Relaxed structures from a DFT study of these cases:
- an O vacancy with added H near the interface of amorphous Al2O3 on amorphous InGaZnO4
- an O vacancy near the interface of amorphous Al2O3 on amorphous InGaZnO4

They can include metastable forms and reference structures, such as a clean host or a free molecule. Learned potentials proposed many of the starting structures, and made any amorphous part.

A periodic cell (Al52Ga20HIn20O157Zn20, charge +3), relaxed in r2SCAN:
270
Lattice="11 0 0 0 11 0 0 0 25.6374" pbc="T T T"
Al 0.361 1.05 0.013
O 10.967 10.088 0.141
O 7.49 9.543 0.253
Ga 8.48 3.592 0.426
O 5.628 7.244 0.447
Zn 3.51 0.55 0.615
In 2.585 3.921 0.597
Zn 6.697 0.193 0.745
O 1.425 7.662 0.902
Ga 5.674 5.372 0.984
In 3.615 7.564 1.11
In 9.281 9.105 1.148
O 5.849 3.371 1.188
O 8.814 5.242 1.157
O 3.819 5.423 1.303
In 10.775 6.219 1.267
Zn 1.334 9.578 1.486
O 3.247 9.809 1.533
O 3.205 2.175 1.704
O 9.295 2.564 1.717
O 0.52 1.026 1.821
Zn 0.14 2.959 2.066
O 0.996 4.677 2.054
O 5.627 0.349 2.375
Ga 5.601 2.194 2.535
O 8.726 10.639 2.504
O 9.561 7.524 2.612
O 6.319 5.707 2.813
Zn 8.322 5.808 3.014
Ga 10.342 0.323 3.053
O 4.287 7.767 3.091
O 0.376 9.714 3.343
Ga 2.786 2.047 3.487
In 4.16 9.945 3.485
Zn 8.762 2.856 3.566
O 1.043 6.8 3.643
O 7.032 2.133 3.744
O 4.503 2.784 3.933
Zn 4.979 4.786 3.94
Ga 1.341 4.969 3.936
O 1.325 3.036 4.007
Ga 10.706 8.031 3.983
O 9.32 4.55 4.246
In 7.322 10.987 4.163
O 2.854 0.438 4.306
Zn 2.872 7.155 4.279
In 6.02 7.425 4.321
O 10.039 1.45 4.483
O 5.935 9.486 4.478
O 3.168 5.197 4.56
O 7.897 6.935 5.029
Zn 1.484 10.176 4.976
O 2.895 8.875 5.109
Ga 5.719 2.514 5.476
O 6.179 4.322 5.486
O 8.709 10.073 5.489
Zn 0.112 2.998 5.615
O 10.659 8.182 5.779
O 0.861 4.954 5.851
O 6.642 1.021 5.966
In 8.282 5.027 5.968
O 4.988 6.856 6.098
In 9.749 0.561 6.468
In 2.806 4.196 6.477
O 4.16 2.45 6.59
In 8.661 8.271 6.615
Zn 0.284 6.573 6.738
O 0.793 10.771 6.702
In 3.842 8.354 6.912
Zn 2.774 0.985 6.975
O 9.75 2.656 7.02
O 1.513 2.582 7.063
Zn 5.668 5.455 7.348
O 4.164 10.456 7.264
O 9.409 6.327 7.379
O 1.729 7.709 7.605
In 6.354 10.87 7.648
O 7.419 4.446 7.779
O 7.024 8.86 7.805
Ga 0.795 9.326 7.879
O 8.436 0.434 8.136
O 4.034 4.585 8.107
In 8.087 2.566 8.483
Ga 4.421 2.732 8.54
O 6.081 1.89 8.639
O 10.11 9.061 8.645
In 0.25 3.046 8.749
Zn 8.532 5.531 9.013
O 4.178 8.369 9.009
O 3.296 1.218 9.062
O 5.963 6.146 9.25
Ga 3.855 10.278 9.162
O 1.949 9.804 9.317
O 10.922 1.153 9.564
O 9.43 3.816 9.626
Zn 2.269 7.657 9.578
In 6.279 8.18 9.635
O 5.634 10.436 9.85
O 1.74 3.877 9.94
In 9.356 10.904 9.968
Zn 1.634 0.557 10.081
O 8.342 7.059 10.236
Ga 10.005 7.902 10.159
Ga 4.697 5.281 10.252
O 4.589 3.405 10.374
O 0.521 6.936 10.383
Zn 6.101 1.327 10.552
O 8.059 1.482 10.59
O 3.221 6.402 10.725
Ga 2.921 2.988 11.152
O 9.782 9.375 11.33
In 1.281 5.315 11.524
O 2.216 1.39 11.686
In 9.196 2.834 11.657
O 3.393 9.297 11.794
Zn 7.552 6.212 11.911
O 5.9 8.478 11.882
O 5.461 5.904 11.988
Ga 4.233 7.46 11.962
O 0.024 3.592 12.122
Zn 4.996 10.336 12.22
O 5.242 1.228 12.259
O 2.883 4.219 12.5
O 8.184 4.508 12.466
O 10.139 1.099 12.814
Ga 0.967 1.301 13.015
Ga 9.843 8.911 13.122
O 8.344 7.716 13.204
Ga 2.318 9.092 13.278
Zn 4.412 4.861 13.403
O 0.604 8.233 13.392
O 3.263 7.315 13.511
O 0.647 5.514 13.614
Ga 6.719 8.444 13.604
Ga 5.955 2.022 13.709
O 1.578 10.758 13.845
O 7.807 2.165 13.866
Al 0.046 3.912 13.851
O 6.215 10.151 14.043
O 5.893 3.817 14.088
Al 7.791 4.022 14.116
O 1.046 2.553 14.37
Al 0.747 6.909 14.572
O 9.637 9.865 14.67
In 9.313 0.963 14.789
O 9.562 3.839 14.855
O 5.774 7.597 15.098
O 3.172 9.224 15.112
O 7.491 5.531 15.156
Al 3.626 7.478 15.324
O 5.342 1.464 15.438
O 4.184 5.693 15.408
Al 1.997 10.455 15.534
O 10.346 7.152 15.588
Al 6.123 10.9 15.622
O 2 6.687 15.75
O 3.122 3.364 15.896
Al 5.863 5.761 15.923
Al 8.803 6.413 15.982
Al 1.479 2.415 16.11
Al 10.015 8.867 16.136
O 7.768 0.186 16.183
Al 2.542 5.014 16.17
O 2.423 0.919 16.339
O 8.303 8.164 16.272
Al 4.692 2.832 16.45
O 0.67 9.637 16.376
O 10.606 1.742 16.472
O 0.782 4.113 16.529
Al 6.602 8.277 16.545
Al 9.936 3.484 16.659
O 5.815 4.207 16.894
O 5.602 9.706 16.87
O 8.116 2.706 17.043
O 8.998 5.086 17.184
O 3.909 7.679 17.333
O 6.572 6.785 17.502
Al 7.428 4.196 17.572
Al 7.777 1.111 17.664
O 2.645 5.136 17.944
Al 4.256 9.27 17.95
O 4.39 2.062 18.014
O 2.788 10.192 18.035
O 10.197 8.772 18.118
Al 1.1 9.481 18.096
Al 2.893 1.054 18.171
O 1.529 2.242 18.249
Al 2.851 6.784 18.443
O 10.296 3.343 18.543
Al 1.165 4.162 18.507
O 6.449 0.581 18.708
O 9.138 0.701 18.662
Al 10.805 1.599 18.664
O 1.473 7.863 18.681
O 0.168 5.615 18.908
O 7.666 9.142 19.006
Al 7.416 7.284 19.076
Al 9.316 9.989 19.07
O 0.29 10.752 19.096
Al 9.486 4.931 19.208
Al 10.763 7.295 19.166
O 7.668 4.475 19.265
O 9.02 6.739 19.278
Al 5.187 1.583 19.575
O 4.834 9.228 19.712
O 3.599 0.72 19.933
Al 6.452 10.136 19.989
O 3.596 6.56 20.056
O 6.239 6.536 20.197
O 1.804 4.084 20.301
O 5.906 3.032 20.461
O 0.226 1.686 20.606
Al 6.503 4.755 20.56
H 9.187 0.485 20.875
Al 4.907 7.493 20.936
O 10.955 7.591 20.936
O 1.794 9.729 20.878
Al 0.487 10.956 20.917
O 9.759 4.698 20.963
Al 3.541 10.223 20.987
O 9.361 10.528 21
O 5.997 0.57 21.053
Al 2.85 5.308 21.085
O 6.853 9.131 21.442
Al 1.116 2.943 21.455
Al 10.948 5.844 21.741
Al 6.628 2.052 21.798
Al 1.502 8.141 21.774
O 3.602 8.515 21.847
O 4.097 4.495 21.939
O 1.718 6.32 22.021
O 7.215 4.892 22.208
O 8.289 2.476 22.298
Al 8.059 9.891 22.383
O 2.425 2.231 22.478
Al 8.917 4.279 22.501
O 0.412 4.019 22.649
O 5.22 6.874 22.675
O 3.799 10.944 22.712
O 0.699 10.995 22.706
Al 3.895 3.147 22.968
O 5.477 2.229 23.136
O 9.738 6.019 23.054
O 7.344 0.257 23.301
Al 2.259 0.655 23.279
O 9.303 9.13 23.35
Al 6.423 5.857 23.476
Al 4.255 8.139 23.452
O 0.881 8.471 23.499
Al 5.43 0.141 23.598
Al 8.532 1.642 23.906
Al 9.187 7.408 23.924
Al 10.806 9.985 23.945
O 7.446 7.217 24.087
O 5.403 9.329 24.108
O 9.343 3.711 24.29
O 9.999 0.839 24.417
Al 0.11 4.108 24.355
O 3.154 7.537 24.614
O 3.875 3.3 24.712
O 6.199 4.73 24.823
Al 1.41 7.295 24.758
O 1.987 0.575 24.978
O 0.902 5.567 24.987
Al 5.661 2.84 25.05
Al 6.525 8.351 25.113
O 5.201 0.883 25.239
O 7.452 2.205 25.22
O 0.725 2.897 25.496
O 9.951 7.574 25.468

A periodic cell (Al52Ga20HIn20O157Zn20, charge +3), relaxed in r2SCAN:
270
Lattice="11 0 0 0 11 0 0 0 25.6374" pbc="T T T"
Al 0.41 1.102 0.042
O 7.517 9.621 0.245
O 0.028 10.129 0.175
Ga 8.476 3.628 0.431
O 5.667 7.304 0.411
In 2.631 3.963 0.535
Zn 3.596 0.562 0.6
Zn 6.779 0.321 0.679
O 1.459 7.683 0.936
Ga 5.723 5.418 0.962
In 3.659 7.596 1.108
In 9.302 9.152 1.135
O 5.899 3.396 1.157
O 8.841 5.271 1.172
O 3.866 5.45 1.278
In 10.798 6.261 1.292
Zn 1.372 9.594 1.512
O 3.282 9.838 1.525
O 3.283 2.228 1.667
O 9.306 2.598 1.717
O 0.565 1.099 1.85
Zn 0.144 3.034 2.044
O 1.035 4.728 2.058
O 5.654 0.389 2.316
Ga 5.582 2.229 2.504
O 8.76 10.686 2.5
O 9.57 7.577 2.624
O 6.332 5.747 2.799
Ga 10.37 0.374 3.046
Zn 8.337 5.855 3.017
O 4.29 7.793 3.098
Ga 2.786 2.084 3.436
O 0.396 9.76 3.359
In 4.185 9.984 3.464
Zn 8.75 2.888 3.552
O 7.016 2.17 3.737
O 1.034 6.839 3.682
O 4.5 2.824 3.918
Zn 4.972 4.823 3.908
Ga 1.355 5.003 3.938
O 1.344 3.07 3.998
Ga 10.705 8.088 4.003
In 7.331 0.027 4.135
O 9.322 4.574 4.245
O 2.874 0.478 4.262
Zn 2.867 7.202 4.286
In 6.023 7.46 4.312
O 10.038 1.487 4.484
O 5.951 9.525 4.456
O 3.174 5.239 4.57
O 7.894 6.958 5.024
Zn 1.515 10.242 4.973
O 2.908 8.924 5.115
Ga 5.723 2.546 5.45
O 6.166 4.363 5.47
O 8.696 10.088 5.472
Zn 0.108 3.007 5.583
O 10.648 8.214 5.807
O 0.858 4.961 5.855
O 6.645 1.055 5.963
In 8.274 5.045 5.959
O 4.992 6.904 6.092
In 9.732 0.575 6.449
In 2.804 4.206 6.469
O 4.171 2.48 6.594
In 8.638 8.292 6.612
Zn 0.263 6.576 6.726
O 0.772 10.789 6.697
In 3.834 8.382 6.919
Zn 2.776 1.008 6.984
O 1.513 2.58 7.032
O 9.747 2.668 7.011
Zn 5.665 5.479 7.305
O 4.153 10.489 7.278
O 9.387 6.345 7.375
O 1.717 7.711 7.595
In 6.338 10.898 7.644
O 7.402 4.445 7.76
O 7.012 8.892 7.814
Ga 0.763 9.319 7.84
O 8.427 0.449 8.125
O 4.034 4.612 8.113
In 8.068 2.572 8.472
Ga 4.42 2.738 8.539
O 6.069 1.896 8.667
In 0.221 3.05 8.696
O 10.093 9.077 8.661
Zn 8.496 5.544 8.998
O 4.16 8.392 9.017
O 3.263 1.244 9.074
O 5.953 6.178 9.205
Ga 3.836 10.301 9.18
O 1.922 9.81 9.288
O 10.866 1.203 9.622
O 9.409 3.829 9.6
Zn 2.234 7.676 9.566
In 6.265 8.204 9.642
O 1.677 3.912 9.885
O 5.613 10.458 9.864
In 9.325 10.892 9.961
Zn 1.572 0.532 10.069
Ga 4.638 5.297 10.135
O 8.318 7.059 10.238
Ga 9.972 7.916 10.176
O 4.533 3.42 10.366
O 0.495 6.966 10.397
Zn 6.085 1.331 10.592
O 8.041 1.473 10.597
O 3.189 6.405 10.689
Ga 2.831 2.97 11.061
O 9.74 9.376 11.358
In 1.224 5.34 11.524
In 9.249 2.819 11.583
O 2.165 1.375 11.662
O 3.371 9.313 11.8
O 5.429 5.901 11.918
Zn 7.525 6.176 11.896
Ga 4.211 7.482 11.914
O 5.877 8.487 11.889
O 0.011 3.633 12.131
O 5.252 1.238 12.323
Zn 4.977 10.341 12.287
O 2.753 4.159 12.446
O 8.166 4.451 12.42
O 10.113 1.123 12.847
Ga 0.956 1.268 13.03
Zn 4.28 4.869 13.186
O 8.305 7.663 13.204
Ga 9.79 8.878 13.155
Ga 2.274 9.045 13.271
O 3.211 7.273 13.441
O 0.546 8.21 13.441
Ga 6.688 8.399 13.628
O 0.654 5.516 13.672
Ga 5.921 2.013 13.807
O 1.562 10.723 13.843
Al 0.088 3.897 13.871
O 7.75 2.169 13.988
O 5.82 3.889 14.054
Al 7.936 3.977 14.085
O 6.231 10.108 14.092
O 1.071 2.525 14.367
Al 0.677 6.904 14.659
O 9.539 9.833 14.701
In 9.303 0.943 14.831
O 9.596 3.821 14.856
O 5.673 7.436 14.987
O 7.508 5.419 15.14
O 3.149 9.156 15.089
O 4.052 5.566 15.247
Al 3.625 7.394 15.249
Al 5.745 5.167 15.379
O 5.322 1.359 15.488
Al 1.976 10.393 15.533
O 10.25 7.151 15.649
Al 6.19 10.798 15.703
O 1.985 6.677 15.79
O 3.071 3.27 15.938
Al 1.413 2.361 16.136
Al 2.496 4.946 16.139
Al 8.702 6.409 16.065
Al 9.914 8.862 16.199
O 7.79 0.208 16.308
O 8.131 8.133 16.305
O 2.345 0.851 16.386
O 10.556 1.759 16.424
O 0.625 9.598 16.354
Al 4.586 2.659 16.525
O 0.758 4.097 16.524
Al 6.385 7.913 16.548
Al 9.884 3.471 16.696
O 5.725 4.036 16.779
O 5.681 9.542 16.911
O 8.065 2.786 17.157
O 8.982 5.078 17.231
O 4.008 7.607 17.31
Al 7.296 4.315 17.548
O 6.663 6.474 17.531
Al 7.787 1.179 17.777
O 2.658 5.102 17.918
Al 4.291 9.205 17.982
H 7.599 9.546 18.003
O 2.818 10.119 18.035
O 4.317 1.966 18.094
Al 1.081 9.479 18.075
Al 2.806 0.979 18.231
O 10.184 8.817 18.16
O 1.503 2.252 18.261
Al 2.822 6.771 18.364
Al 1.168 4.164 18.489
O 10.295 3.352 18.575
O 1.456 7.854 18.619
O 9.176 0.799 18.743
O 6.429 0.578 18.778
Al 10.821 1.634 18.821
O 0.174 5.62 18.864
O 7.771 9.393 18.945
O 0.371 10.814 19.069
Al 9.524 4.921 19.215
Al 7.346 6.538 19.158
Al 10.758 7.298 19.179
Al 9.485 10.119 19.212
O 7.489 4.67 19.298
O 9.023 6.746 19.322
Al 5.133 1.496 19.649
O 4.893 9.145 19.725
O 3.512 0.674 19.985
O 3.503 6.628 20.022
Al 6.464 10.113 20.042
O 1.816 4.11 20.311
O 6.051 6.42 20.296
O 6.019 2.857 20.475
O 0.282 1.694 20.661
Al 6.161 4.63 20.773
O 0.037 7.467 20.95
Al 4.83 7.527 20.913
O 1.72 9.704 20.931
O 9.775 4.7 20.968
Al 2.882 5.332 21.038
O 9.641 10.298 20.997
Al 0.376 10.929 21.006
O 5.855 0.45 21.141
Al 3.444 10.24 21.07
O 7.075 9.144 21.384
Al 1.151 2.96 21.475
O 4.322 4.473 21.666
Al 6.78 1.859 21.821
Al 0.009 5.792 21.782
Al 1.51 8.109 21.803
O 3.594 8.545 21.869
O 1.813 6.281 22.104
O 7.181 4.92 22.241
Al 8.324 9.956 22.229
O 8.356 2.556 22.294
O 2.516 2.321 22.468
Al 8.88 4.324 22.482
O 0.455 4.044 22.665
O 5.195 6.893 22.708
O 0.754 0.063 22.779
O 3.762 10.967 22.756
Al 4.028 3.19 22.869
O 7.458 0.366 23.114
O 5.56 2.253 23.091
O 9.764 6.022 23.076
Al 2.286 0.759 23.321
O 9.348 9.193 23.438
Al 5.459 0.166 23.501
Al 6.465 5.938 23.501
Al 4.274 8.185 23.471
O 0.891 8.474 23.516
Al 8.634 1.731 23.887
Al 9.24 7.453 23.924
Al 10.863 10.023 23.982
O 7.496 7.275 24.084
O 5.455 9.381 24.05
O 9.358 3.723 24.304
Al 0.113 4.159 24.365
O 10.049 0.892 24.47
O 3.958 3.432 24.607
O 3.17 7.61 24.642
O 6.291 4.778 24.837
Al 1.431 7.328 24.787
O 2.043 0.673 25.022
Al 5.713 2.87 25.008
O 0.934 5.601 25.002
Al 6.573 8.428 25.081
O 5.236 0.923 25.165
O 7.492 2.195 25.211
O 0.759 2.958 25.507
O 9.988 7.601 25.486

A periodic cell (Al52Ga20HIn20O157Zn20, charge +3), relaxed in r2SCAN:
270
Lattice="11 0 0 0 11 0 0 0 25.6374" pbc="T T T"
O 0.004 10.084 0.14
O 7.489 9.542 0.262
Ga 8.508 3.58 0.442
O 5.65 7.216 0.482
Zn 3.561 0.536 0.628
In 2.594 3.914 0.631
Zn 6.831 0.255 0.811
O 1.439 7.652 0.908
Ga 5.691 5.353 1.005
In 3.629 7.547 1.12
In 9.297 9.107 1.132
O 5.878 3.366 1.188
O 8.822 5.229 1.187
O 3.835 5.409 1.335
In 10.777 6.216 1.281
Zn 1.351 9.567 1.497
O 3.264 9.796 1.536
O 3.248 2.161 1.723
O 9.31 2.551 1.74
O 0.547 1.019 1.812
Zn 0.153 2.947 2.075
O 1 4.67 2.062
O 5.638 0.352 2.372
Ga 5.578 2.198 2.537
O 8.71 10.671 2.459
O 9.554 7.536 2.612
O 6.325 5.696 2.834
Ga 10.334 0.337 3.027
Zn 8.326 5.811 3.035
O 4.288 7.759 3.103
O 0.36 9.72 3.335
Ga 2.789 2.04 3.501
In 4.165 9.938 3.489
Zn 8.753 2.863 3.578
O 1.028 6.798 3.641
O 7.023 2.138 3.743
O 4.499 2.791 3.946
Ga 1.334 4.967 3.945
O 1.324 3.029 4.008
Zn 4.973 4.791 3.955
Ga 10.696 8.037 3.986
In 7.318 10.994 4.162
O 2.857 0.43 4.312
O 9.331 4.547 4.262
Zn 2.861 7.153 4.277
In 6.023 7.421 4.327
O 10.035 1.445 4.473
O 5.941 9.485 4.478
O 3.159 5.199 4.568
O 7.903 6.931 5.029
Zn 1.475 10.177 4.969
O 2.885 8.873 5.105
Ga 5.718 2.516 5.482
O 6.178 4.322 5.497
O 8.711 10.07 5.47
Zn 0.102 2.998 5.611
O 10.658 8.185 5.782
O 0.854 4.952 5.854
O 6.64 1.02 5.965
In 8.282 5.024 5.979
O 4.989 6.856 6.102
In 9.745 0.558 6.461
In 2.798 4.194 6.482
O 4.153 2.449 6.59
In 8.66 8.273 6.615
Zn 0.28 6.573 6.741
O 0.787 10.771 6.695
In 3.834 8.351 6.908
Zn 2.768 0.983 6.971
O 9.738 2.655 7.011
O 1.504 2.579 7.058
O 4.159 10.454 7.257
Zn 5.664 5.455 7.354
O 9.407 6.33 7.384
O 1.725 7.709 7.601
In 6.349 10.868 7.646
O 7.415 4.449 7.787
O 7.018 8.858 7.798
Ga 0.788 9.326 7.872
O 8.432 0.43 8.13
O 4.028 4.586 8.107
In 8.082 2.564 8.478
Ga 4.416 2.732 8.538
O 6.075 1.889 8.631
O 10.103 9.063 8.642
In 0.244 3.046 8.746
Zn 8.531 5.53 9.018
O 4.173 8.37 9.004
O 3.292 1.216 9.057
Ga 3.849 10.278 9.156
O 5.955 6.146 9.256
O 1.943 9.803 9.31
O 10.918 1.148 9.546
O 9.425 3.813 9.618
Zn 2.263 7.663 9.574
In 6.273 8.18 9.63
O 5.631 10.434 9.842
O 1.736 3.879 9.931
In 9.351 10.907 9.968
Zn 1.628 0.556 10.073
O 8.334 7.064 10.234
Ga 9.997 7.907 10.158
Ga 4.688 5.281 10.257
O 4.585 3.404 10.371
O 0.513 6.943 10.375
Zn 6.094 1.328 10.541
O 8.051 1.484 10.582
O 3.212 6.407 10.72
Ga 2.914 2.99 11.146
O 9.768 9.376 11.331
In 1.275 5.323 11.514
O 2.205 1.392 11.676
In 9.181 2.84 11.652
O 3.383 9.303 11.787
Zn 7.537 6.219 11.905
O 5.891 8.48 11.878
O 5.447 5.909 11.992
Ga 4.222 7.464 11.958
O 10.998 3.625 12.103
O 5.234 1.227 12.246
Zn 4.989 10.337 12.209
O 8.147 4.505 12.448
O 2.88 4.229 12.485
O 10.13 1.103 12.792
Ga 0.956 1.305 13.005
Ga 9.832 8.913 13.127
O 8.333 7.715 13.208
Ga 2.309 9.102 13.273
Zn 4.402 4.86 13.406
O 0.594 8.245 13.389
O 3.251 7.329 13.507
O 0.65 5.53 13.606
Ga 6.708 8.447 13.6
Ga 5.949 2.019 13.693
Al 0.032 3.933 13.834
O 1.563 10.763 13.842
O 7.8 2.169 13.859
O 6.208 10.156 14.035
O 5.877 3.809 14.09
Al 7.775 4.031 14.105
O 1.06 2.584 14.324
Al 0.74 6.921 14.571
O 9.612 9.862 14.677
In 9.301 0.959 14.776
O 9.545 3.882 14.833
O 7.468 5.539 15.149
O 5.764 7.617 15.101
O 3.161 9.231 15.116
Al 3.615 7.481 15.317
O 5.318 1.462 15.415
O 4.177 5.697 15.396
Al 1.97 10.45 15.533
O 10.341 7.163 15.588
Al 6.107 10.907 15.611
O 1.993 6.69 15.75
O 3.104 3.364 15.869
Al 5.85 5.776 15.931
Al 8.804 6.403 15.959
Al 1.442 2.417 16.072
O 7.738 0.188 16.193
Al 2.522 5.009 16.155
Al 10 8.876 16.159
O 2.378 0.921 16.336
O 8.302 8.152 16.292
O 10.586 1.766 16.36
Al 4.678 2.842 16.409
O 0.655 9.625 16.377
O 0.769 4.117 16.509
Al 6.602 8.292 16.547
Al 9.926 3.474 16.639
O 5.803 4.206 16.889
O 5.596 9.723 16.881
O 8.104 2.697 17.045
O 8.991 5.08 17.165
O 3.902 7.666 17.324
O 6.545 6.785 17.488
Al 7.425 4.194 17.551
Al 7.808 1.098 17.68
O 2.639 5.124 17.931
Al 4.233 9.261 17.918
O 4.361 2.05 17.969
O 2.784 10.188 18.024
Al 1.071 9.505 18.109
Al 2.838 1.046 18.156
O 10.199 8.811 18.169
O 1.511 2.267 18.253
Al 2.821 6.777 18.421
O 10.282 3.33 18.533
Al 1.154 4.152 18.493
O 9.17 0.671 18.643
O 1.465 7.872 18.673
O 6.48 0.626 18.808
Al 10.813 1.6 18.789
O 0.164 5.613 18.877
Al 7.418 7.287 19.031
O 7.618 9.127 18.961
O 0.397 10.839 19.077
O 7.666 4.501 19.241
Al 9.491 4.929 19.195
Al 10.758 7.296 19.166
Al 9.301 9.987 19.178
O 9.015 6.74 19.258
Al 5.143 1.666 19.518
O 4.8 9.237 19.707
O 3.6 0.712 19.921
Al 6.435 10.124 19.925
O 3.572 6.545 20.039
O 6.239 6.585 20.183
O 1.785 4.082 20.309
O 5.88 3.111 20.417
Al 6.517 4.821 20.523
O 0.214 1.687 20.659
Al 4.861 7.469 20.918
O 10.957 7.508 20.939
O 1.712 9.688 20.889
Al 3.438 10.145 20.896
O 9.755 4.691 20.956
O 9.541 10.27 20.959
Al 0.315 10.91 20.954
O 5.873 0.737 21.093
Al 2.827 5.303 21.086
O 6.864 9.325 21.436
Al 1.128 2.924 21.475
H 5.066 0.593 21.656
Al 10.956 5.811 21.745
Al 6.634 2.273 21.825
Al 1.454 8.11 21.787
O 3.584 8.504 21.848
O 4.074 4.526 21.963
O 1.725 6.303 22.058
O 7.207 4.877 22.184
Al 8.25 9.955 22.245
O 8.299 2.514 22.337
O 2.469 2.234 22.486
Al 8.94 4.291 22.518
O 5.24 6.872 22.645
O 3.938 10.966 22.645
O 0.409 4.007 22.66
O 0.754 10.984 22.736
Al 3.891 3.2 23.017
O 9.732 6.013 23.05
O 5.513 2.374 23.159
O 7.382 0.234 23.284
Al 2.326 0.644 23.259
Al 4.247 8.088 23.446
O 9.314 9.138 23.393
Al 6.431 5.845 23.47
O 0.885 8.445 23.515
Al 5.555 10.987 23.73
Al 8.542 1.61 23.904
Al 9.195 7.413 23.923
Al 10.837 9.972 23.95
O 7.453 7.193 24.092
O 5.386 9.248 24.161
O 9.359 3.732 24.322
O 10.026 0.841 24.421
Al 0.125 4.092 24.372
O 3.166 7.483 24.62
O 3.88 3.298 24.757
O 6.209 4.728 24.822
Al 1.418 7.268 24.767
O 2.061 0.564 24.966
Al 5.687 2.846 25.045
O 0.906 5.551 25.004
Al 6.554 8.311 25.148
O 5.259 0.867 25.246
O 7.485 2.175 25.245
O 0.758 2.879 25.499
O 9.954 7.559 25.476
Al 0.415 1.038 25.634
